Relaxed structures: Fm-3m ZrO2(111) on P42/nmc HfO2(101)

2 cells of ZrO2(111) on 1 of HfO2(101), with [10-1] along [010]; the film is strained by +0.7% and −0.8% in the plane and +0.2% along its normal. The learned potential PET-MAD placed the film on the substrate, for up to three pairs of terminations. DFT then relaxed up to 6 Å on each side of the interface, with the rest of the substrate held and the rest of the film rigid, and the same atoms of each slab alone.

The interface (14 Hf, 56 O and 14 Zr atoms), relaxed in r2SCAN+rVV10:
84
Lattice="3.5642 0 0 0 6.265 0 0 0 53.76" pbc="T T F"
O 1.766 5.683 6.969
O 0 2.238 7.172
Hf 1.776 1.302 7.803
Hf 0.012 4.524 7.899
O 1.786 3.644 8.484
O 3.558 0.114 8.729
O 1.778 1.509 9.87
O 0.002 4.261 10.133
Hf 1.781 3.38 10.729
Hf 0.001 0.277 10.773
O 1.782 5.679 11.356
O 0 2.149 11.623
O 1.782 3.565 12.813
O 0 0.022 13.097
Hf 0 2.3 13.688
Hf 1.782 5.433 13.688
O 1.782 1.446 14.279
O 0 4.168 14.563
O 1.782 5.593 15.744
O 0 2.05 16.029
Hf 1.782 1.196 16.619
Hf 0 4.328 16.619
O 1.782 3.474 17.21
O 0 6.196 17.494
O 1.782 1.356 18.675
O 0 4.077 18.96
Hf 0 0.091 19.55
Hf 1.782 3.223 19.55
O 1.782 5.502 20.141
O 0 1.959 20.425
O 1.783 3.386 21.609
O 3.563 6.097 21.902
Hf 3.562 2.113 22.486
Hf 1.781 5.246 22.494
O 1.78 1.265 23.08
O 0.001 3.972 23.375
O 1.784 5.407 24.551
O 3.562 1.85 24.842
Hf 1.778 1.003 25.435
Hf 3.561 4.136 25.434
O 1.779 3.276 26.02
O 0.002 6.002 26.311
O 1.783 1.149 27.504
O 3.562 3.898 27.77
Zr 1.779 3.032 28.393
Zr 3.562 6.179 28.392
O 1.78 5.285 29.022
O 0.001 1.809 29.246
O 1.782 3.149 30.506
O 3.562 6.014 30.711
Zr 3.562 1.986 31.357
Zr 1.78 5.1 31.355
O 1.781 1.006 32.03
O 3.563 3.961 32.14
O 3.563 1.968 33.557
O 1.78 5.101 33.557
Zr 1.781 0.92 34.293
Zr 3.563 4.053 34.293
O 1.781 3.006 35.029
O 3.563 6.138 35.029
O 1.78 0.924 36.497
O 3.563 4.056 36.497
Zr 1.781 3.008 37.233
Zr 3.563 6.141 37.233
O 3.563 1.962 37.969
O 1.781 5.094 37.969
O 1.78 3.012 39.437
O 3.563 6.145 39.437
Zr 3.563 1.964 40.173
Zr 1.781 5.097 40.173
O 1.781 0.917 40.909
O 3.563 4.05 40.909
O 3.564 1.983 42.377
O 1.782 5.115 42.377
Zr 1.785 0.941 43.108
Zr 0.003 4.073 43.108
O 1.783 3.025 43.854
O 0.001 6.157 43.854
O 1.782 0.964 45.263
O 0 4.096 45.263
Zr 1.78 3.012 46.004
Zr 3.562 6.144 46.004
O 0.002 2.022 46.801
O 1.784 5.155 46.801

The strained slab of Fm-3m ZrO2(111) alone (28 O and 14 Zr atoms), relaxed in r2SCAN+rVV10:
42
Lattice="3.5642 0 0 0 6.265 0 0 0 33.6" pbc="T T F"
O 1.779 0.965 7.215
O 3.561 3.92 7.304
Zr 1.78 2.949 8.013
Zr 3.561 6.147 8.09
O 1.779 5.149 8.739
O 3.56 1.843 8.848
O 1.778 3.05 10.152
O 3.56 6.054 10.251
Zr 1.778 5.06 10.933
Zr 3.56 1.958 10.963
O 1.778 0.937 11.656
O 3.56 3.986 11.709
O 3.559 1.957 13.158
O 1.777 5.089 13.158
Zr 1.778 0.909 13.895
Zr 3.56 4.041 13.895
O 1.778 2.994 14.63
O 3.56 6.127 14.63
O 1.777 0.913 16.098
O 3.559 4.045 16.098
Zr 1.778 2.997 16.834
Zr 3.56 6.13 16.834
O 3.56 1.95 17.57
O 1.778 5.083 17.57
O 1.777 3.001 19.038
O 3.559 6.133 19.038
Zr 3.56 1.953 19.774
Zr 1.778 5.085 19.774
O 1.778 0.906 20.51
O 3.56 4.039 20.51
O 3.561 1.971 21.978
O 1.778 5.104 21.978
Zr 1.782 0.929 22.709
Zr 0 4.062 22.709
O 1.78 3.013 23.456
O 3.562 6.146 23.456
O 1.779 0.953 24.864
O 3.561 4.085 24.864
Zr 1.777 3 25.605
Zr 3.559 6.133 25.605
O 3.563 2.011 26.402
O 1.781 5.143 26.402
